Relaxed structures: Fm-3m Ir(110) on F-43m ZnS(110)

2 cells of Ir(110) on 1 of ZnS(110), with [001] along [1-10]; the film is strained by −0.9% and −0.9% in the plane and +0.8% along its normal. The learned potential PET-MAD placed the film on the substrate, for up to three pairs of terminations. DFT then relaxed up to 6 Å on each side of the interface, with the rest of the substrate held and the rest of the film rigid, and the same atoms of each slab alone.

The strained slab of Fm-3m Ir(110) alone (Ir18), relaxed in r2SCAN+rVV10:
18
Lattice="3.7975 0 0 0 5.3705 0 0 0 24" pbc="T T F"
Ir 1.885 0.261 6.668
Ir 1.885 2.946 6.667
Ir 3.783 1.603 7.887
Ir 3.783 4.289 7.887
Ir 1.884 0.261 9.297
Ir 1.884 2.946 9.297
Ir 3.783 1.604 10.648
Ir 3.783 4.289 10.648
Ir 1.884 0.262 12.008
Ir 1.884 2.947 12.008
Ir 3.783 1.604 13.331
Ir 3.783 4.289 13.331
Ir 1.885 0.261 14.717
Ir 1.885 2.946 14.717
Ir 3.786 1.604 16.119
Ir 3.786 4.289 16.119
Ir 1.888 0.261 17.334
Ir 1.888 2.946 17.334
